Relaxed surfaces of Cu2ZnGeTeS3 (Cm)

Miller indices refer to the conventional cell with roughly a = 7.9 Å, b = 7.8 Å, c = 6.8 Å, beta = 125.0°. A slab's termination, or an adsorbate's site, needn't be the most stable one. Unless it was free, the lattice is the bulk crystal's, which may come from another functional.

A (010) slab with CO added as an adsorbate (1 C, 6 Cu, 3 Ge, 1 O, 9 S, 3 Te and 3 Zn atoms), relaxed in r2SCAN with the first 14 atoms held:
26
Lattice="6.695 0 0 -2.2424 6.3851 0 0 0 25.5966" pbc="T T F"
S 4.467 4.115 5.833
Cu 2.513 3.803 6.56
Te 5.647 0.737 7.349
Ge 5.297 3.283 7.662
S 0.791 4.069 7.757
Zn 1.179 6.267 8.24
Cu 2.172 3.192 9.369
S 4.291 4.027 9.589
S 2.002 0.9 9.722
Cu 4.258 6.358 9.667
Ge 3.18 0.183 11.548
S 5.388 0.794 11.548
Zn 5.277 3.156 11.548
Te 1.057 4.004 11.548
S 2.027 0.888 13.394
S 4.263 4.042 13.448
Cu 4.272 6.366 13.419
Cu 2.126 3.205 13.764
Zn 1.235 6.234 14.856
Ge 5.3 3.322 15.357
S 0.825 4.072 15.456
Te 5.677 0.771 15.748
Cu 2.37 3.006 16.684
S 4.212 4.24 16.994
C 2.12 1.462 17.605
O 2.039 0.579 18.313

A (010) slab (6 Cu, 3 Ge, 9 S, 3 Te and 3 Zn atoms), relaxed in r2SCAN with the first 14 atoms held:
24
Lattice="6.695 0 0 -2.2424 6.3851 0 0 0 25.5966" pbc="T T F"
S 4.467 4.115 5.833
Cu 2.513 3.803 6.56
Te 5.647 0.737 7.349
Ge 5.297 3.283 7.662
S 0.791 4.069 7.757
Zn 1.179 6.267 8.24
Cu 2.172 3.192 9.369
S 4.291 4.027 9.589
S 2.002 0.9 9.722
Cu 4.258 6.358 9.667
Ge 3.18 0.183 11.548
S 5.388 0.794 11.548
Zn 5.277 3.156 11.548
Te 1.057 4.004 11.548
S 2.002 0.903 13.373
Cu 4.264 6.361 13.428
S 4.292 4.027 13.507
Cu 2.175 3.202 13.731
Zn 1.174 6.272 14.86
S 0.786 4.075 15.34
Ge 5.298 3.283 15.433
Te 5.647 0.736 15.747
Cu 2.515 3.799 16.521
S 4.464 4.108 17.261

A (010) slab (6 Cu, 3 Ge, 9 S, 3 Te and 3 Zn atoms), relaxed in HSE06+D4 with the first 14 atoms held:
24
Lattice="6.695 0 0 -2.2424 6.3851 0 0 0 25.5966" pbc="T T F"
S 4.467 4.115 5.833
Cu 2.513 3.803 6.56
Te 5.647 0.737 7.349
Ge 5.297 3.283 7.662
S 0.791 4.069 7.757
Zn 1.179 6.267 8.24
Cu 2.172 3.192 9.369
S 4.291 4.027 9.589
S 2.002 0.9 9.722
Cu 4.258 6.358 9.667
Ge 3.18 0.183 11.548
S 5.388 0.794 11.548
Zn 5.277 3.156 11.548
Te 1.057 4.004 11.548
S 2.036 0.884 13.358
Cu 4.265 6.346 13.424
S 4.313 4.021 13.494
Cu 2.195 3.178 13.688
Zn 1.222 6.269 14.846
S 0.796 4.071 15.303
Ge 5.324 3.305 15.397
Te 5.677 0.781 15.746
Cu 2.503 3.804 16.55
S 4.495 4.174 17.199

A (010) slab with CO added as an adsorbate (1 C, 6 Cu, 3 Ge, 1 O, 9 S, 3 Te and 3 Zn atoms), relaxed in HSE06+D4 with the first 14 atoms held:
26
Lattice="6.695 0 0 -2.2424 6.3851 0 0 0 25.5966" pbc="T T F"
S 4.467 4.115 5.833
Cu 2.513 3.803 6.56
Te 5.647 0.737 7.349
Ge 5.297 3.283 7.662
S 0.791 4.069 7.757
Zn 1.179 6.267 8.24
Cu 2.172 3.192 9.369
S 4.291 4.027 9.589
S 2.002 0.9 9.722
Cu 4.258 6.358 9.667
Ge 3.18 0.183 11.548
S 5.388 0.794 11.548
Zn 5.277 3.156 11.548
Te 1.057 4.004 11.548
S 2.062 0.882 13.379
S 4.283 4.037 13.437
Cu 4.303 6.359 13.408
Cu 2.144 3.205 13.734
Zn 1.263 6.224 14.837
Ge 5.314 3.34 15.333
S 0.813 4.073 15.432
Te 5.686 0.811 15.727
Cu 2.37 3.02 16.686
S 4.231 4.25 16.97
C 2.113 1.427 17.591
O 2.058 0.524 18.26

A (010) slab with H added as an adsorbate (6 Cu, 3 Ge, 1 H, 9 S, 3 Te and 3 Zn atoms, net moment 0.8 μB), relaxed in r2SCAN with the first 14 atoms held:
25
Lattice="6.695 0 0 -2.2424 6.3851 0 0 0 25.5966" pbc="T T F"
S 4.467 4.115 5.833
Cu 2.513 3.803 6.56
Te 5.647 0.737 7.349
Ge 5.297 3.283 7.662
S 0.791 4.069 7.757
Zn 1.179 6.267 8.24
Cu 2.172 3.192 9.369
S 4.291 4.027 9.589
S 2.002 0.9 9.722
Cu 4.258 6.358 9.667
Ge 3.18 0.183 11.548
S 5.388 0.794 11.548
Zn 5.277 3.156 11.548
Te 1.057 4.004 11.548
S 2.01 0.911 13.334
Cu 4.339 6.331 13.379
S 4.277 4.01 13.463
Cu 2.105 3.248 13.749
Zn 3.09 0.27 15.399
Ge 5.403 3.286 15.361
S 0.801 4.184 15.454
Te 5.666 0.7 15.649
Cu 2.457 2.825 16.317
H 2.121 1.243 16.391
S 4.151 4.03 16.994

A (010) slab with H added as an adsorbate (6 Cu, 3 Ge, 1 H, 9 S, 3 Te and 3 Zn atoms), relaxed in r2SCAN with the first 14 atoms held:
25
Lattice="6.695 0 0 -2.2424 6.3851 0 0 0 25.5966" pbc="T T F"
S 4.467 4.115 5.833
Cu 2.513 3.803 6.56
Te 5.647 0.737 7.349
Ge 5.297 3.283 7.662
S 0.791 4.069 7.757
Zn 1.179 6.267 8.24
Cu 2.172 3.192 9.369
S 4.291 4.027 9.589
S 2.002 0.9 9.722
Cu 4.258 6.358 9.667
Ge 3.18 0.183 11.548
S 5.388 0.794 11.548
Zn 5.277 3.156 11.548
Te 1.057 4.004 11.548
S 2.006 0.916 13.378
Cu 4.288 6.327 13.395
S 4.319 4.022 13.473
Cu 2.213 3.229 13.735
Zn 1.194 6.215 14.757
Ge 5.601 3.1 15.355
S 1.084 4.079 15.54
Te 5.648 0.428 15.834
Cu 2.948 4.216 16.626
S 4.776 3.645 17.627
H -1.369 4.872 17.72

A (010) slab with H added as an adsorbate (6 Cu, 3 Ge, 1 H, 9 S, 3 Te and 3 Zn atoms), relaxed in r2SCAN with the first 14 atoms held:
25
Lattice="6.695 0 0 -2.2424 6.3851 0 0 0 25.5966" pbc="T T F"
S 4.467 4.115 5.833
Cu 2.513 3.803 6.56
Te 5.647 0.737 7.349
Ge 5.297 3.283 7.662
S 0.791 4.069 7.757
Zn 1.179 6.267 8.24
Cu 2.172 3.192 9.369
S 4.291 4.027 9.589
S 2.002 0.9 9.722
Cu 4.258 6.358 9.667
Ge 3.18 0.183 11.548
S 5.388 0.794 11.548
Zn 5.277 3.156 11.548
Te 1.057 4.004 11.548
S 4.249 4.104 13.344
S 2.157 0.947 13.462
Cu 6.554 0.047 13.663
Cu 2.107 3.304 13.748
H -0.511 1.83 14.142
Ge 5.602 3.106 14.857
Zn 3.714 0.24 15.103
S 0.722 4.308 15.49
Cu 2.707 3.715 16.209
Te 3.768 6.029 16.227
S 4.302 2.293 16.49

A (010) slab with H added as an adsorbate (6 Cu, 3 Ge, 1 H, 9 S, 3 Te and 3 Zn atoms, net moment 1 μB), relaxed in HSE06+D4 with the first 14 atoms held:
25
Lattice="6.695 0 0 -2.2424 6.3851 0 0 0 25.5966" pbc="T T F"
S 4.467 4.115 5.833
Cu 2.513 3.803 6.56
Te 5.647 0.737 7.349
Ge 5.297 3.283 7.662
S 0.791 4.069 7.757
Zn 1.179 6.267 8.24
Cu 2.172 3.192 9.369
S 4.291 4.027 9.589
S 2.002 0.9 9.722
Cu 4.258 6.358 9.667
Ge 3.18 0.183 11.548
S 5.388 0.794 11.548
Zn 5.277 3.156 11.548
Te 1.057 4.004 11.548
S 2.041 0.905 13.329
Cu 4.362 6.313 13.338
S 4.286 3.993 13.484
Cu 2.106 3.25 13.715
Ge 5.434 3.267 15.298
Zn 3.088 0.253 15.357
S 0.792 4.178 15.443
Te 5.672 0.707 15.605
Cu 2.438 2.822 16.338
H 2.13 1.218 16.389
S 4.191 3.932 16.996
